Relaxed structures from a DFT study of CH3NH adsorbed on Si-terminated CoSi2(111)

They can include metastable forms and reference structures, such as a clean host or a free molecule. Learned potentials proposed many of the starting structures, and made any amorphous part.

A slab (CCo36H4NSi72), relaxed in rev-vdW-DF2 with the first 54 atoms held:
114
Lattice="11.3475 0 0 -5.6737 9.8272 0 0 0 27.5" pbc="T T F"
Si 0 2.184 6
Si 3.783 2.184 6
Si 7.565 2.184 6
Si -1.891 5.46 6
Si 1.891 5.46 6
Si 5.674 5.46 6
Si -3.782 8.735 6
Si 0 8.735 6
Si 3.783 8.735 6
Co 1.891 1.092 6.772
Co 5.674 1.092 6.772
Co 9.456 1.092 6.772
Co 0 4.368 6.772
Co 3.783 4.368 6.772
Co 7.565 4.368 6.772
Co -1.891 7.643 6.772
Co 1.891 7.643 6.772
Co 5.674 7.643 6.772
Si 0 0 7.544
Si 3.783 0 7.544
Si 7.565 0 7.544
Si -1.891 3.276 7.544
Si 1.891 3.276 7.544
Si 5.674 3.276 7.544
Si -3.783 6.552 7.544
Si 0 6.552 7.544
Si 3.783 6.552 7.544
Si 1.891 1.092 9.088
Si 5.674 1.092 9.088
Si 9.456 1.092 9.088
Si 0 4.368 9.088
Si 3.783 4.368 9.088
Si 7.565 4.368 9.088
Si -1.891 7.643 9.088
Si 1.891 7.643 9.088
Si 5.674 7.643 9.088
Co 0 0 9.861
Co 3.783 0 9.861
Co 7.565 0 9.861
Co -1.891 3.276 9.861
Co 1.891 3.276 9.861
Co 5.674 3.276 9.861
Co -3.783 6.552 9.861
Co 0 6.552 9.861
Co 3.783 6.552 9.861
Si 0 2.184 10.633
Si 3.783 2.184 10.633
Si 7.565 2.184 10.633
Si -1.891 5.46 10.633
Si 1.891 5.46 10.633
Si 5.674 5.46 10.633
Si -3.782 8.735 10.633
Si 0 8.735 10.633
Si 3.783 8.735 10.633
Si -1.856 3.26 12.192
Si 1.918 3.263 12.184
Si 5.707 3.263 12.188
Si -3.74 6.524 12.193
Si 0.03 6.527 12.194
Si 3.797 6.53 12.196
Si -5.646 9.825 12.194
Si -1.864 9.807 12.186
Si 1.922 9.81 12.189
Co 3.812 2.17 12.923
Co 7.596 2.168 12.932
Co 5.702 5.448 12.927
Co -3.757 8.712 12.925
Co 0.027 8.718 12.929
Co 3.809 8.724 12.94
Co 0.028 2.189 12.961
Co -1.85 5.433 12.957
Co 1.901 5.433 12.967
Si 1.918 1.08 13.685
Si 5.703 1.075 13.694
Si 9.481 1.084 13.718
Si 3.804 4.352 13.702
Si 7.587 4.354 13.708
Si -1.867 7.628 13.706
Si 1.912 7.628 13.711
Si 5.694 7.631 13.706
Si 0.02 4.357 13.802
Si 3.851 2.146 15.216
Si 7.58 2.172 15.241
Si 5.682 5.447 15.237
Si -3.762 8.722 15.234
Si 0.019 8.729 15.239
Si 0.037 2.19 15.268
Si -1.85 5.431 15.277
Si 1.897 5.427 15.285
Si 3.799 8.732 15.258
Co 1.925 1.083 15.974
Co 5.711 1.072 16.003
Co 9.49 1.093 16.029
Co 3.794 4.344 16.002
Co 7.567 4.372 16.009
Co -1.886 7.63 16.006
Co 1.911 7.626 16.013
Co 5.692 7.634 16.01
Co 0.001 4.358 16.213
Si 2.019 3.196 16.72
Si 5.683 3.265 16.685
Si 9.372 3.25 16.689
Si 3.809 6.54 16.667
Si -3.784 6.554 16.69
Si -0.006 6.624 16.674
Si -5.642 9.811 16.667
Si -1.874 9.819 16.678
Si 1.914 9.816 16.703
N 0.863 3.712 17.995
H 0.313 2.919 18.345
H 1.856 5.428 18.72
C 1.203 4.63 19.097
H 0.289 5.083 19.508
H 1.736 4.089 19.895

A slab (CCo36H4NSi72), relaxed in rev-vdW-DF2 with the first 54 atoms held:
114
Lattice="11.3475 0 0 -5.6737 9.8272 0 0 0 27.5" pbc="T T F"
Si 0 2.184 6
Si 3.783 2.184 6
Si 7.565 2.184 6
Si -1.891 5.46 6
Si 1.891 5.46 6
Si 5.674 5.46 6
Si -3.782 8.735 6
Si 0 8.735 6
Si 3.783 8.735 6
Co 1.891 1.092 6.772
Co 5.674 1.092 6.772
Co 9.456 1.092 6.772
Co 0 4.368 6.772
Co 3.783 4.368 6.772
Co 7.565 4.368 6.772
Co -1.891 7.643 6.772
Co 1.891 7.643 6.772
Co 5.674 7.643 6.772
Si 0 0 7.544
Si 3.783 0 7.544
Si 7.565 0 7.544
Si -1.891 3.276 7.544
Si 1.891 3.276 7.544
Si 5.674 3.276 7.544
Si -3.783 6.552 7.544
Si 0 6.552 7.544
Si 3.783 6.552 7.544
Si 1.891 1.092 9.088
Si 5.674 1.092 9.088
Si 9.456 1.092 9.088
Si 0 4.368 9.088
Si 3.783 4.368 9.088
Si 7.565 4.368 9.088
Si -1.891 7.643 9.088
Si 1.891 7.643 9.088
Si 5.674 7.643 9.088
Co 0 0 9.861
Co 3.783 0 9.861
Co 7.565 0 9.861
Co -1.891 3.276 9.861
Co 1.891 3.276 9.861
Co 5.674 3.276 9.861
Co -3.783 6.552 9.861
Co 0 6.552 9.861
Co 3.783 6.552 9.861
Si 0 2.184 10.633
Si 3.783 2.184 10.633
Si 7.565 2.184 10.633
Si -1.891 5.46 10.633
Si 1.891 5.46 10.633
Si 5.674 5.46 10.633
Si -3.782 8.735 10.633
Si 0 8.735 10.633
Si 3.783 8.735 10.633
Si -1.863 3.257 12.186
Si 1.926 3.259 12.188
Si 5.702 3.274 12.193
Si -3.757 6.536 12.194
Si 0.031 6.533 12.188
Si 3.815 6.539 12.193
Si -5.644 9.805 12.185
Si -1.873 9.796 12.196
Si 1.931 9.799 12.194
Co 0.031 2.168 12.926
Co 3.814 2.164 12.925
Co 7.586 2.168 12.925
Co -1.865 5.442 12.929
Co 1.921 5.446 12.934
Co 0.03 8.713 12.94
Co 5.698 5.463 12.956
Co -3.774 8.708 12.966
Co 3.825 8.71 12.961
Si 1.913 1.078 13.699
Si 5.695 1.076 13.702
Si 9.481 1.082 13.684
Si 0.022 4.362 13.694
Si 3.805 4.352 13.708
Si 7.585 4.357 13.705
Si -1.872 7.629 13.71
Si 1.919 7.629 13.721
Si 5.695 7.627 13.799
Si 0.021 2.226 15.219
Si 3.797 2.159 15.235
Si 7.585 2.17 15.234
Si -1.866 5.44 15.238
Si 1.909 5.44 15.243
Si 5.69 5.469 15.276
Si -3.787 8.721 15.284
Si 0.028 8.712 15.257
Si 3.824 8.729 15.267
Co 1.895 1.081 15.999
Co 5.694 1.078 16.006
Co 9.485 1.092 15.974
Co 3.806 4.329 16.009
Co 7.577 4.343 16.005
Co 0.021 4.377 16.004
Co -1.877 7.635 16.012
Co 1.929 7.637 16.034
Co 5.682 7.612 16.207
Si 3.8 0.003 16.663
Si 7.581 0.009 16.67
Si 0.013 0.118 16.715
Si 5.69 3.247 16.686
Si -1.875 3.27 16.679
Si 1.901 3.263 16.685
Si -3.711 6.483 16.669
Si 3.735 6.46 16.687
Si 0.016 6.552 16.705
N 5.548 8.688 17.99
H 4.584 8.611 18.336
H -3.82 8.673 18.724
C -4.841 8.521 19.097
H 6.429 7.507 19.515
H -5.039 9.26 19.89
